Relaxed structures from a DFT study of these cases:
- a 2-atom Bi cluster on Si(100)-(2×1), with one H on each dimer atom
- a single Bi adatom on Si(100)-(2×1), with one H on each dimer atom
- a 3-atom Bi cluster on Si(100)-(2×1), with one H on each dimer atom
- a 4-atom Bi cluster on Si(100)-(2×1), with one H on each dimer atom
- a 5-atom Bi cluster on Si(100)-(2×1), with one H on each dimer atom
- a 6-atom Bi cluster on Si(100)-(2×1), with one H on each dimer atom

They can include metastable forms and reference structures, such as a clean host or a free molecule. Learned potentials proposed many of the starting structures, and made any amorphous part.

A slab (BiH24Si56, net moment 3 μB), relaxed in r2SCAN+rVV10 with the first 32 atoms held:
81
Lattice="10.8715 0 0 0 10.8715 0 0 0 28.8" pbc="T T F"
H 0.804 0.807 2.006
H 6.238 0.805 2
H 1.911 1.913 2.006
H 7.349 1.916 2
H 3.522 3.525 2.006
H 8.956 3.523 2
H 4.629 4.631 2.006
H 10.066 4.633 2
H 0.802 6.241 2
H 6.24 6.243 2.006
H 7.347 7.349 2.006
H 1.913 7.351 2
H 3.52 8.959 2
H 8.958 8.961 2.006
H 4.631 10.069 2
H 10.064 10.067 2.006
Si -0.001 0.001 2.928
Si 5.434 0.001 2.928
Si 2.716 2.719 2.928
Si 8.152 2.719 2.928
Si -0.001 5.437 2.928
Si 5.434 5.437 2.928
Si 2.716 8.155 2.928
Si 8.152 8.155 2.928
Si 4.076 1.36 4.287
Si 9.511 1.36 4.287
Si 1.358 4.078 4.287
Si 6.793 4.078 4.287
Si 4.076 6.796 4.287
Si 9.511 6.796 4.287
Si 1.358 9.514 4.287
Si 6.793 9.514 4.287
Si 8.131 0.023 5.644
Si 5.457 2.698 5.644
Si 10.848 2.74 5.643
Si 8.174 5.415 5.643
Si 2.694 5.463 5.644
Si 0.024 8.132 5.644
Si 5.409 8.178 5.644
Si 2.74 10.847 5.644
Si 1.356 1.355 6.918
Si 4.077 4.083 6.918
Si 6.788 6.795 6.918
Si 9.516 9.515 6.918
Si 6.792 1.358 7.081
Si 9.513 4.079 7.08
Si 1.363 6.801 7.086
Si 4.07 9.508 7.087
Si 2.716 2.719 8.225
Si 5.429 5.442 8.243
Si 8.152 8.155 8.225
Si 0.004 10.867 8.242
Si 8.152 2.719 8.476
Si 0.003 5.441 8.477
Si 2.716 8.155 8.504
Si 5.431 10.869 8.477
Si 9.584 1.287 9.719
Si 3.998 1.434 9.714
Si 1.434 4.003 9.714
Si 6.72 4.151 9.719
Si 9.437 6.872 9.714
Si 6.868 9.437 9.714
Si 4.15 6.721 9.755
Si 1.283 9.588 9.755
Si 2.204 0.533 10.943
Si 0.495 2.226 10.935
Si 4.938 3.212 10.935
Si 3.229 4.904 10.943
Si 7.659 5.933 10.935
Si 5.966 7.642 10.943
Si 10.338 8.667 10.943
Si 8.645 10.376 10.935
H 2.587 0.202 12.349
H 0.122 2.605 12.33
H 5.31 2.832 12.33
H 2.846 5.236 12.35
H 8.038 5.56 12.33
H 5.635 8.025 12.349
H 10.669 8.284 12.35
H 8.265 10.748 12.329
Bi 2.716 8.154 13.359

A slab (BiH24Si56, net moment 3 μB), relaxed in r2SCAN+rVV10 with the first 32 atoms held:
81
Lattice="10.8715 0 0 0 10.8715 0 0 0 28.8" pbc="T T F"
H 0.804 0.807 2.006
H 6.238 0.805 2
H 1.911 1.913 2.006
H 7.349 1.916 2
H 3.522 3.525 2.006
H 8.956 3.523 2
H 4.629 4.631 2.006
H 10.066 4.633 2
H 0.802 6.241 2
H 6.24 6.243 2.006
H 7.347 7.349 2.006
H 1.913 7.351 2
H 3.52 8.959 2
H 8.958 8.961 2.006
H 4.631 10.069 2
H 10.064 10.067 2.006
Si -0.001 0.001 2.928
Si 5.434 0.001 2.928
Si 2.716 2.719 2.928
Si 8.152 2.719 2.928
Si -0.001 5.437 2.928
Si 5.434 5.437 2.928
Si 2.716 8.155 2.928
Si 8.152 8.155 2.928
Si 4.076 1.36 4.287
Si 9.511 1.36 4.287
Si 1.358 4.078 4.287
Si 6.793 4.078 4.287
Si 4.076 6.796 4.287
Si 9.511 6.796 4.287
Si 1.358 9.514 4.287
Si 6.793 9.514 4.287
Si 8.13 0.024 5.644
Si 5.459 2.695 5.643
Si 10.847 2.741 5.644
Si 8.176 5.412 5.643
Si 2.693 5.462 5.643
Si 0.022 8.133 5.644
Si 5.41 8.179 5.643
Si 2.739 10.85 5.644
Si 1.355 1.358 6.92
Si 4.077 4.079 6.913
Si 6.792 6.794 6.913
Si 9.514 9.516 6.92
Si 6.796 1.36 7.085
Si 9.511 4.075 7.085
Si 1.358 6.798 7.085
Si 4.073 9.513 7.085
Si 10.87 0.001 8.244
Si 2.718 2.72 8.226
Si 5.434 5.437 8.231
Si 8.151 8.153 8.226
Si 5.434 0.001 8.481
Si 8.154 2.717 8.49
Si 10.87 5.437 8.481
Si 2.715 8.157 8.49
Si 9.588 1.283 9.74
Si 4 1.44 9.717
Si 1.437 4.003 9.717
Si 6.716 4.155 9.725
Si 4.152 6.719 9.725
Si 9.432 6.871 9.717
Si 6.869 9.434 9.717
Si 1.281 9.591 9.74
Si 2.216 0.514 10.948
Si 0.512 2.219 10.948
Si 4.926 3.226 10.942
Si 3.223 4.929 10.941
Si 7.645 5.945 10.942
Si 5.943 7.648 10.941
Si 10.357 8.655 10.948
Si 8.652 10.359 10.948
H 2.626 0.145 12.336
H 0.143 2.629 12.336
H 5.301 2.846 12.336
H 2.843 5.303 12.335
H 8.025 5.57 12.335
H 5.568 8.028 12.335
H 10.726 8.245 12.336
H 8.242 10.728 12.336
Bi 10.87 0.002 14.34

A slab (BiH24Si56, net moment 1 μB), relaxed in r2SCAN+rVV10 with the first 32 atoms held:
81
Lattice="10.8715 0 0 0 10.8715 0 0 0 28.8" pbc="T T F"
H 0.804 0.807 2.006
H 6.238 0.805 2
H 1.911 1.913 2.006
H 7.349 1.916 2
H 3.522 3.525 2.006
H 8.956 3.523 2
H 4.629 4.631 2.006
H 10.066 4.633 2
H 0.802 6.241 2
H 6.24 6.243 2.006
H 7.347 7.349 2.006
H 1.913 7.351 2
H 3.52 8.959 2
H 8.958 8.961 2.006
H 4.631 10.069 2
H 10.064 10.067 2.006
Si -0.001 0.001 2.928
Si 5.434 0.001 2.928
Si 2.716 2.719 2.928
Si 8.152 2.719 2.928
Si -0.001 5.437 2.928
Si 5.434 5.437 2.928
Si 2.716 8.155 2.928
Si 8.152 8.155 2.928
Si 4.076 1.36 4.287
Si 9.511 1.36 4.287
Si 1.358 4.078 4.287
Si 6.793 4.078 4.287
Si 4.076 6.796 4.287
Si 9.511 6.796 4.287
Si 1.358 9.514 4.287
Si 6.793 9.514 4.287
Si 8.128 0.025 5.644
Si 5.457 2.697 5.644
Si 10.847 2.743 5.645
Si 8.176 5.411 5.641
Si 2.693 5.46 5.645
Si 0.023 8.131 5.642
Si 5.411 8.178 5.645
Si 2.742 10.849 5.642
Si 1.362 1.361 6.916
Si 4.074 4.077 6.92
Si 6.793 6.79 6.913
Si 9.511 9.512 6.913
Si 6.792 1.362 7.085
Si 9.511 4.08 7.087
Si 1.357 6.797 7.086
Si 4.074 9.515 7.087
Si 0.001 -0.001 8.226
Si 2.718 2.718 8.238
Si 5.434 5.437 8.234
Si 8.152 8.151 8.223
Si 5.433 0.004 8.487
Si 8.15 2.721 8.486
Si 10.867 5.442 8.49
Si 2.713 8.158 8.487
Si 9.587 1.278 9.712
Si 4.001 1.439 9.736
Si 1.431 4.002 9.726
Si 6.716 4.157 9.731
Si 4.152 6.722 9.724
Si 9.431 6.882 9.729
Si 6.874 9.435 9.708
Si 1.276 9.595 9.728
Si 2.207 0.511 10.948
Si 0.498 2.21 10.939
Si 3.22 4.935 10.943
Si 7.642 5.951 10.946
Si 5.941 7.657 10.939
Si 10.349 8.682 10.948
Si 8.632 10.381 10.95
Si 4.925 3.234 10.951
H 2.577 0.133 12.345
H 0.112 2.583 12.334
H 2.842 5.315 12.337
H 8.019 5.574 12.342
H 5.563 8.042 12.332
H 10.73 8.299 12.341
H 5.295 2.872 12.351
H 6.12 0.163 12.792
Bi 7.824 0.347 13.35

A slab (BiH24Si56, net moment 3 μB), relaxed in PBEsol with the first 32 atoms held:
81
Lattice="10.8715 0 0 0 10.8715 0 0 0 28.8" pbc="T T F"
H 0.804 0.807 2.006
H 6.238 0.805 2
H 1.911 1.913 2.006
H 7.349 1.916 2
H 3.522 3.525 2.006
H 8.956 3.523 2
H 4.629 4.631 2.006
H 10.066 4.633 2
H 0.802 6.241 2
H 6.24 6.243 2.006
H 7.347 7.349 2.006
H 1.913 7.351 2
H 3.52 8.959 2
H 8.958 8.961 2.006
H 4.631 10.069 2
H 10.064 10.067 2.006
Si -0.001 0.001 2.928
Si 5.434 0.001 2.928
Si 2.716 2.719 2.928
Si 8.152 2.719 2.928
Si -0.001 5.437 2.928
Si 5.434 5.437 2.928
Si 2.716 8.155 2.928
Si 8.152 8.155 2.928
Si 4.076 1.36 4.287
Si 9.511 1.36 4.287
Si 1.358 4.078 4.287
Si 6.793 4.078 4.287
Si 4.076 6.796 4.287
Si 9.511 6.796 4.287
Si 1.358 9.514 4.287
Si 6.793 9.514 4.287
Si 8.131 0.023 5.642
Si 5.456 2.698 5.642
Si 10.848 2.74 5.642
Si 8.173 5.415 5.642
Si 2.696 5.462 5.638
Si 0.024 8.134 5.638
Si 5.41 8.176 5.638
Si 2.738 10.848 5.638
Si 1.355 1.352 6.917
Si 4.078 4.086 6.917
Si 6.785 6.794 6.917
Si 9.52 9.516 6.917
Si 6.788 1.355 7.074
Si 9.517 4.083 7.074
Si 1.367 6.806 7.069
Si 4.066 9.504 7.069
Si 2.716 2.719 8.219
Si 5.421 5.45 8.247
Si 8.152 8.155 8.219
Si 0.012 10.859 8.247
Si 8.152 2.719 8.454
Si 0.013 5.451 8.46
Si 2.716 8.155 8.489
Si 5.42 10.858 8.46
Si 9.58 1.292 9.695
Si 3.998 1.427 9.696
Si 1.435 4.012 9.696
Si 6.725 4.146 9.695
Si 9.445 6.873 9.696
Si 6.86 9.437 9.696
Si 4.131 6.741 9.806
Si 1.303 9.569 9.806
Si 2.188 0.571 10.937
Si 0.478 2.249 10.909
Si 4.955 3.189 10.909
Si 3.245 4.867 10.937
Si 7.683 5.916 10.909
Si 6.004 7.627 10.937
Si 10.301 8.683 10.937
Si 8.622 10.394 10.909
Bi 2.717 8.156 12.13
H 0.101 2.63 12.315
H 5.332 2.808 12.315
H 8.063 5.539 12.315
H 8.242 10.771 12.316
H 2.563 0.277 12.37
H 2.87 5.161 12.37
H 5.71 8.001 12.37
H 10.595 8.309 12.37

A slab (BiH24Si56, net moment 3 μB), relaxed in rev-vdW-DF2 with the first 32 atoms held:
81
Lattice="10.8715 0 0 0 10.8715 0 0 0 28.8" pbc="T T F"
H 0.804 0.807 2.006
H 6.238 0.805 2
H 1.911 1.913 2.006
H 7.349 1.916 2
H 3.522 3.525 2.006
H 8.956 3.523 2
H 4.629 4.631 2.006
H 10.066 4.633 2
H 0.802 6.241 2
H 6.24 6.243 2.006
H 7.347 7.349 2.006
H 1.913 7.351 2
H 3.52 8.959 2
H 8.958 8.961 2.006
H 4.631 10.069 2
H 10.064 10.067 2.006
Si -0.001 0.001 2.928
Si 5.434 0.001 2.928
Si 2.716 2.719 2.928
Si 8.152 2.719 2.928
Si -0.001 5.437 2.928
Si 5.434 5.437 2.928
Si 2.716 8.155 2.928
Si 8.152 8.155 2.928
Si 4.076 1.36 4.287
Si 9.511 1.36 4.287
Si 1.358 4.078 4.287
Si 6.793 4.078 4.287
Si 4.076 6.796 4.287
Si 9.511 6.796 4.287
Si 1.358 9.514 4.287
Si 6.793 9.514 4.287
Si 8.132 0.023 5.653
Si 5.456 2.698 5.654
Si 10.848 2.74 5.653
Si 8.173 5.415 5.653
Si 2.695 5.462 5.654
Si 0.024 8.133 5.653
Si 5.41 8.177 5.654
Si 2.739 10.848 5.654
Si 1.356 1.355 6.938
Si 4.077 4.083 6.938
Si 6.788 6.795 6.938
Si 9.516 9.515 6.938
Si 6.792 1.358 7.097
Si 9.513 4.079 7.097
Si 1.363 6.801 7.103
Si 4.07 9.508 7.103
Si 2.716 2.719 8.254
Si 5.429 5.442 8.272
Si 8.152 8.155 8.254
Si 0.004 10.867 8.272
Si 8.152 2.719 8.5
Si 0.003 5.441 8.501
Si 2.716 8.155 8.528
Si 5.431 10.869 8.501
Si 4 1.433 9.749
Si 1.433 4.005 9.75
Si 9.438 6.871 9.75
Si 6.866 9.438 9.749
Si 9.582 1.288 9.754
Si 6.722 4.149 9.754
Si 4.149 6.722 9.791
Si 1.284 9.587 9.791
Si 2.206 0.53 10.988
Si 0.492 2.228 10.98
Si 4.94 3.209 10.98
Si 3.227 4.907 10.988
Si 7.662 5.931 10.98
Si 5.964 7.644 10.988
Si 10.341 8.665 10.988
Si 8.643 10.378 10.979
H 2.596 0.193 12.401
H 0.113 2.614 12.382
H 5.319 2.823 12.382
H 2.837 5.245 12.401
H 8.047 5.551 12.382
H 5.626 8.034 12.401
H 10.678 8.275 12.401
H 8.256 10.757 12.381
Bi 2.716 8.154 13.411

A slab (Bi2H24Si56), relaxed in r2SCAN+rVV10 with the first 32 atoms held:
82
Lattice="10.8715 0 0 0 10.8715 0 0 0 28.8" pbc="T T F"
H 0.804 0.807 2.006
H 6.238 0.805 2
H 1.911 1.913 2.006
H 7.349 1.916 2
H 3.522 3.525 2.006
H 8.956 3.523 2
H 4.629 4.631 2.006
H 10.066 4.633 2
H 0.802 6.241 2
H 6.24 6.243 2.006
H 7.347 7.349 2.006
H 1.913 7.351 2
H 3.52 8.959 2
H 8.958 8.961 2.006
H 4.631 10.069 2
H 10.064 10.067 2.006
Si -0.001 0.001 2.928
Si 5.434 0.001 2.928
Si 2.716 2.719 2.928
Si 8.152 2.719 2.928
Si -0.001 5.437 2.928
Si 5.434 5.437 2.928
Si 2.716 8.155 2.928
Si 8.152 8.155 2.928
Si 4.076 1.36 4.287
Si 9.511 1.36 4.287
Si 1.358 4.078 4.287
Si 6.793 4.078 4.287
Si 4.076 6.796 4.287
Si 9.511 6.796 4.287
Si 1.358 9.514 4.287
Si 6.793 9.514 4.287
Si 8.13 0.022 5.647
Si 5.458 2.694 5.646
Si 10.847 2.744 5.645
Si 8.175 5.416 5.647
Si 2.692 5.46 5.645
Si 0.02 8.132 5.647
Si 5.413 8.177 5.647
Si 2.742 10.85 5.645
Si 1.36 1.362 6.914
Si 4.074 4.076 6.914
Si 6.796 6.798 6.922
Si 9.509 9.512 6.922
Si 6.793 1.358 7.086
Si 9.511 4.08 7.085
Si 1.355 6.796 7.085
Si 4.078 9.514 7.086
Si 0.002 0.004 8.228
Si 2.717 2.719 8.235
Si 5.432 5.434 8.228
Si 8.152 8.155 8.248
Si 5.436 -0.001 8.494
Si 8.152 2.719 8.486
Si 10.869 5.439 8.494
Si 2.717 8.155 8.486
Si 9.59 1.286 9.72
Si 4 1.436 9.728
Si 1.433 4.002 9.728
Si 6.715 4.152 9.719
Si 4.149 6.717 9.72
Si 9.437 6.87 9.743
Si 6.868 9.439 9.743
Si 1.284 9.593 9.719
Si 2.209 0.507 10.948
Si 0.505 2.212 10.948
Si 4.928 3.226 10.948
Si 3.224 4.931 10.948
Si 7.638 5.937 10.95
Si 5.935 7.64 10.951
Si 10.37 8.669 10.95
Si 8.667 10.373 10.951
H 2.587 0.124 12.341
H 0.122 2.59 12.341
H 5.311 2.849 12.341
H 2.846 5.314 12.341
H 8.006 5.531 12.342
H 5.529 8.008 12.342
H 10.777 8.301 12.342
H 8.299 10.779 12.342
Bi 9.091 7.211 14.779
Bi 7.219 9.095 14.785

A slab (Bi2H24Si56), relaxed in r2SCAN+rVV10 with the first 32 atoms held:
82
Lattice="10.8715 0 0 0 10.8715 0 0 0 28.8" pbc="T T F"
H 0.804 0.807 2.006
H 6.238 0.805 2
H 1.911 1.913 2.006
H 7.349 1.916 2
H 3.522 3.525 2.006
H 8.956 3.523 2
H 4.629 4.631 2.006
H 10.066 4.633 2
H 0.802 6.241 2
H 6.24 6.243 2.006
H 7.347 7.349 2.006
H 1.913 7.351 2
H 3.52 8.959 2
H 8.958 8.961 2.006
H 4.631 10.069 2
H 10.064 10.067 2.006
Si -0.001 0.001 2.928
Si 5.434 0.001 2.928
Si 2.716 2.719 2.928
Si 8.152 2.719 2.928
Si -0.001 5.437 2.928
Si 5.434 5.437 2.928
Si 2.716 8.155 2.928
Si 8.152 8.155 2.928
Si 4.076 1.36 4.287
Si 9.511 1.36 4.287
Si 1.358 4.078 4.287
Si 6.793 4.078 4.287
Si 4.076 6.796 4.287
Si 9.511 6.796 4.287
Si 1.358 9.514 4.287
Si 6.793 9.514 4.287
Si 8.129 0.024 5.643
Si 5.457 2.696 5.643
Si 10.847 2.744 5.643
Si 8.177 5.414 5.643
Si 2.692 5.46 5.643
Si 0.022 8.13 5.643
Si 5.412 8.178 5.643
Si 2.74 10.85 5.643
Si 1.358 1.362 6.917
Si 4.074 4.077 6.917
Si 6.795 6.796 6.918
Si 9.511 9.512 6.917
Si 6.795 1.361 7.083
Si 9.513 4.08 7.086
Si 1.355 6.793 7.085
Si 4.075 9.513 7.083
Si 10.87 0.001 8.229
Si 2.715 2.722 8.236
Si 5.434 5.437 8.229
Si 8.155 8.153 8.236
Si 5.435 0.002 8.48
Si 8.154 2.721 8.482
Si 10.87 5.437 8.493
Si 2.714 8.152 8.481
Si 9.589 1.283 9.721
Si 4.001 1.436 9.722
Si 1.435 4.002 9.738
Si 6.716 4.155 9.721
Si 4.15 6.718 9.72
Si 9.435 6.873 9.738
Si 6.869 9.44 9.722
Si 1.28 9.588 9.72
Si 2.217 0.498 10.938
Si 0.514 2.196 10.938
Si 4.933 3.222 10.941
Si 3.234 4.927 10.944
Si 7.63 5.952 10.938
Si 5.932 7.655 10.938
Si 10.36 8.673 10.944
Si 8.655 10.372 10.941
H 2.59 0.121 12.334
H 0.139 2.55 12.342
H 5.312 2.846 12.335
H 2.877 5.307 12.345
H 7.983 5.577 12.342
H 5.554 8.028 12.334
H 10.741 8.315 12.344
H 8.28 10.752 12.336
Bi 9.928 4.496 14.361
Bi 0.932 6.379 14.55

A slab (Bi2H24Si56), relaxed in r2SCAN+rVV10 with the first 32 atoms held:
82
Lattice="10.8715 0 0 0 10.8715 0 0 0 28.8" pbc="T T F"
H 0.804 0.807 2.006
H 6.238 0.805 2
H 1.911 1.913 2.006
H 7.349 1.916 2
H 3.522 3.525 2.006
H 8.956 3.523 2
H 4.629 4.631 2.006
H 10.066 4.633 2
H 0.802 6.241 2
H 6.24 6.243 2.006
H 7.347 7.349 2.006
H 1.913 7.351 2
H 3.52 8.959 2
H 8.958 8.961 2.006
H 4.631 10.069 2
H 10.064 10.067 2.006
Si -0.001 0.001 2.928
Si 5.434 0.001 2.928
Si 2.716 2.719 2.928
Si 8.152 2.719 2.928
Si -0.001 5.437 2.928
Si 5.434 5.437 2.928
Si 2.716 8.155 2.928
Si 8.152 8.155 2.928
Si 4.076 1.36 4.287
Si 9.511 1.36 4.287
Si 1.358 4.078 4.287
Si 6.793 4.078 4.287
Si 4.076 6.796 4.287
Si 9.511 6.796 4.287
Si 1.358 9.514 4.287
Si 6.793 9.514 4.287
Si 8.129 0.026 5.644
Si 5.459 2.696 5.644
Si 10.846 2.742 5.643
Si 8.175 5.412 5.643
Si 2.695 5.46 5.644
Si 0.022 8.133 5.644
Si 5.411 8.177 5.644
Si 2.739 10.85 5.644
Si 1.355 1.359 6.917
Si 4.079 4.079 6.918
Si 6.793 6.793 6.918
Si 9.512 9.517 6.917
Si 6.795 1.362 7.086
Si 9.51 4.076 7.085
Si 1.358 6.797 7.083
Si 4.075 9.513 7.083
Si 10.867 0.004 8.239
Si 2.716 2.719 8.227
Si 5.437 5.434 8.239
Si 8.152 8.155 8.227
Si 5.434 0.001 8.481
Si 8.152 2.719 8.492
Si 10.87 5.437 8.481
Si 2.716 8.155 8.486
Si 9.586 1.285 9.738
Si 3.996 1.435 9.718
Si 1.436 4.003 9.718
Si 6.719 4.153 9.738
Si 4.152 6.719 9.727
Si 9.437 6.875 9.718
Si 6.868 9.435 9.718
Si 1.281 9.59 9.727
Si 2.212 0.508 10.943
Si 0.515 2.215 10.94
Si 4.918 3.223 10.94
Si 3.221 4.93 10.943
Si 7.648 5.953 10.94
Si 5.941 7.651 10.944
Si 10.364 8.659 10.943
Si 8.656 10.357 10.94
H 2.592 0.134 12.338
H 0.153 2.606 12.338
H 5.279 2.832 12.338
H 2.841 5.304 12.338
H 8.04 5.592 12.338
H 5.568 8.031 12.339
H 10.737 8.279 12.338
H 8.265 10.718 12.338
Bi 9.09 1.776 14.626
Bi 7.215 3.662 14.622

A slab (Bi2H24Si56), relaxed in r2SCAN+rVV10 with the first 32 atoms held:
82
Lattice="10.8715 0 0 0 10.8715 0 0 0 28.8" pbc="T T F"
H 0.804 0.807 2.006
H 6.238 0.805 2
H 1.911 1.913 2.006
H 7.349 1.916 2
H 3.522 3.525 2.006
H 8.956 3.523 2
H 4.629 4.631 2.006
H 10.066 4.633 2
H 0.802 6.241 2
H 6.24 6.243 2.006
H 7.347 7.349 2.006
H 1.913 7.351 2
H 3.52 8.959 2
H 8.958 8.961 2.006
H 4.631 10.069 2
H 10.064 10.067 2.006
Si -0.001 0.001 2.928
Si 5.434 0.001 2.928
Si 2.716 2.719 2.928
Si 8.152 2.719 2.928
Si -0.001 5.437 2.928
Si 5.434 5.437 2.928
Si 2.716 8.155 2.928
Si 8.152 8.155 2.928
Si 4.076 1.36 4.287
Si 9.511 1.36 4.287
Si 1.358 4.078 4.287
Si 6.793 4.078 4.287
Si 4.076 6.796 4.287
Si 9.511 6.796 4.287
Si 1.358 9.514 4.287
Si 6.793 9.514 4.287
Si 8.127 0.024 5.644
Si 5.457 2.694 5.644
Si 10.848 2.742 5.643
Si 8.175 5.415 5.643
Si 2.694 5.459 5.643
Si 0.02 8.133 5.643
Si 5.412 8.18 5.644
Si 2.742 10.85 5.644
Si 1.362 1.361 6.918
Si 4.074 4.074 6.918
Si 6.795 6.8 6.918
Si 9.507 9.513 6.918
Si 6.788 1.355 7.087
Si 9.51 4.077 7.081
Si 1.359 6.798 7.081
Si 4.081 9.519 7.087
Si 10.87 0.001 8.226
Si 2.721 2.715 8.241
Si 5.434 5.437 8.226
Si 8.148 8.159 8.241
Si 5.434 0.001 8.503
Si 8.149 2.715 8.478
Si 10.87 5.437 8.476
Si 2.721 8.159 8.478
Si 9.586 1.283 9.715
Si 1.43 4.005 9.719
Si 6.717 4.153 9.715
Si 4.152 6.721 9.715
Si 9.438 6.869 9.719
Si 1.283 9.591 9.715
Si 3.999 1.437 9.751
Si 6.87 9.437 9.751
Si 2.185 0.515 10.943
Si 0.492 2.223 10.937
Si 4.921 3.251 10.942
Si 3.213 4.944 10.937
Si 7.656 5.93 10.937
Si 5.949 7.623 10.943
Si 10.377 8.651 10.937
Si 8.684 10.359 10.942
H 2.523 0.131 12.348
H 0.111 2.597 12.331
H 5.305 2.913 12.347
H 2.839 5.324 12.331
H 8.03 5.549 12.331
H 5.565 7.961 12.348
H 10.758 8.277 12.331
H 8.346 10.743 12.347
Bi 5.438 0.008 13.32
Bi 5.508 0.141 15.973

A slab (Bi2H24Si56), relaxed in r2SCAN+rVV10 with the first 32 atoms held:
82
Lattice="10.8715 0 0 0 10.8715 0 0 0 28.8" pbc="T T F"
H 0.804 0.807 2.006
H 6.238 0.805 2
H 1.911 1.913 2.006
H 7.349 1.916 2
H 3.522 3.525 2.006
H 8.956 3.523 2
H 4.629 4.631 2.006
H 10.066 4.633 2
H 0.802 6.241 2
H 6.24 6.243 2.006
H 7.347 7.349 2.006
H 1.913 7.351 2
H 3.52 8.959 2
H 8.958 8.961 2.006
H 4.631 10.069 2
H 10.064 10.067 2.006
Si -0.001 0.001 2.928
Si 5.434 0.001 2.928
Si 2.716 2.719 2.928
Si 8.152 2.719 2.928
Si -0.001 5.437 2.928
Si 5.434 5.437 2.928
Si 2.716 8.155 2.928
Si 8.152 8.155 2.928
Si 4.076 1.36 4.287
Si 9.511 1.36 4.287
Si 1.358 4.078 4.287
Si 6.793 4.078 4.287
Si 4.076 6.796 4.287
Si 9.511 6.796 4.287
Si 1.358 9.514 4.287
Si 6.793 9.514 4.287
Si 8.127 0.024 5.643
Si 5.457 2.693 5.643
Si 10.848 2.742 5.643
Si 8.175 5.415 5.643
Si 2.694 5.459 5.643
Si 0.02 8.132 5.642
Si 5.412 8.18 5.643
Si 2.742 10.85 5.643
Si 1.362 1.361 6.918
Si 4.074 4.074 6.917
Si 6.795 6.8 6.918
Si 9.507 9.513 6.917
Si 6.788 1.355 7.086
Si 9.51 4.077 7.081
Si 1.359 6.797 7.08
Si 4.081 9.519 7.087
Si 10.87 0.001 8.225
Si 2.721 2.715 8.241
Si 5.434 5.436 8.225
Si 8.149 8.159 8.241
Si 5.435 0.001 8.503
Si 8.148 2.715 8.478
Si 10.87 5.437 8.476
Si 2.72 8.159 8.477
Si 9.587 1.282 9.715
Si 1.431 4.005 9.719
Si 6.716 4.153 9.715
Si 4.153 6.72 9.714
Si 9.438 6.869 9.719
Si 1.282 9.591 9.714
Si 3.998 1.438 9.751
Si 6.871 9.437 9.751
Si 2.184 0.515 10.94
Si 0.492 2.223 10.936
Si 4.92 3.251 10.943
Si 3.213 4.944 10.937
Si 7.656 5.93 10.936
Si 5.949 7.622 10.941
Si 10.377 8.652 10.937
Si 8.684 10.358 10.943
H 2.522 0.131 12.345
H 0.111 2.596 12.33
H 5.304 2.913 12.348
H 2.839 5.325 12.331
H 8.03 5.549 12.33
H 5.565 7.96 12.345
H 10.759 8.277 12.331
H 8.346 10.742 12.348
Bi 5.426 10.861 13.349
Bi 5.126 10.521 15.97

A slab (Bi2H24Si56), relaxed in PBEsol with the first 32 atoms held:
82
Lattice="10.8715 0 0 0 10.8715 0 0 0 28.8" pbc="T T F"
H 0.804 0.807 2.006
H 6.238 0.805 2
H 1.911 1.913 2.006
H 7.349 1.916 2
H 3.522 3.525 2.006
H 8.956 3.523 2
H 4.629 4.631 2.006
H 10.066 4.633 2
H 0.802 6.241 2
H 6.24 6.243 2.006
H 7.347 7.349 2.006
H 1.913 7.351 2
H 3.52 8.959 2
H 8.958 8.961 2.006
H 4.631 10.069 2
H 10.064 10.067 2.006
Si -0.001 0.001 2.928
Si 5.434 0.001 2.928
Si 2.716 2.719 2.928
Si 8.152 2.719 2.928
Si -0.001 5.437 2.928
Si 5.434 5.437 2.928
Si 2.716 8.155 2.928
Si 8.152 8.155 2.928
Si 4.076 1.36 4.287
Si 9.511 1.36 4.287
Si 1.358 4.078 4.287
Si 6.793 4.078 4.287
Si 4.076 6.796 4.287
Si 9.511 6.796 4.287
Si 1.358 9.514 4.287
Si 6.793 9.514 4.287
Si 8.128 0.026 5.64
Si 5.46 2.695 5.64
Si 10.845 2.744 5.64
Si 8.177 5.412 5.64
Si 2.693 5.461 5.64
Si 0.023 8.131 5.64
Si 5.41 8.179 5.64
Si 2.741 10.849 5.64
Si 1.356 1.36 6.91
Si 4.077 4.078 6.91
Si 6.793 6.794 6.91
Si 9.512 9.515 6.91
Si 6.795 1.361 7.08
Si 9.51 4.077 7.079
Si 1.358 6.796 7.077
Si 4.075 9.514 7.077
Si 10.868 0.003 8.227
Si 2.716 2.719 8.222
Si 5.436 5.435 8.227
Si 8.152 8.155 8.222
Si 5.435 0.001 8.472
Si 8.152 2.719 8.48
Si 10.87 5.437 8.472
Si 2.716 8.155 8.473
Si 9.586 1.285 9.718
Si 3.998 1.434 9.708
Si 1.435 4.004 9.708
Si 6.718 4.153 9.718
Si 4.151 6.72 9.71
Si 9.437 6.873 9.708
Si 6.868 9.437 9.708
Si 1.282 9.589 9.709
Si 2.208 0.509 10.921
Si 0.517 2.208 10.918
Si 4.917 3.23 10.918
Si 3.225 4.929 10.921
Si 7.641 5.955 10.918
Si 5.942 7.646 10.921
Si 10.362 8.663 10.921
Si 8.664 10.355 10.918
H 2.583 0.137 12.331
H 0.137 2.577 12.336
H 5.296 2.861 12.336
H 2.85 5.301 12.331
H 8.011 5.575 12.336
H 5.57 8.021 12.331
H 10.735 8.289 12.331
H 8.294 10.735 12.336
Bi 9.083 1.785 14.372
Bi 7.22 3.654 14.37
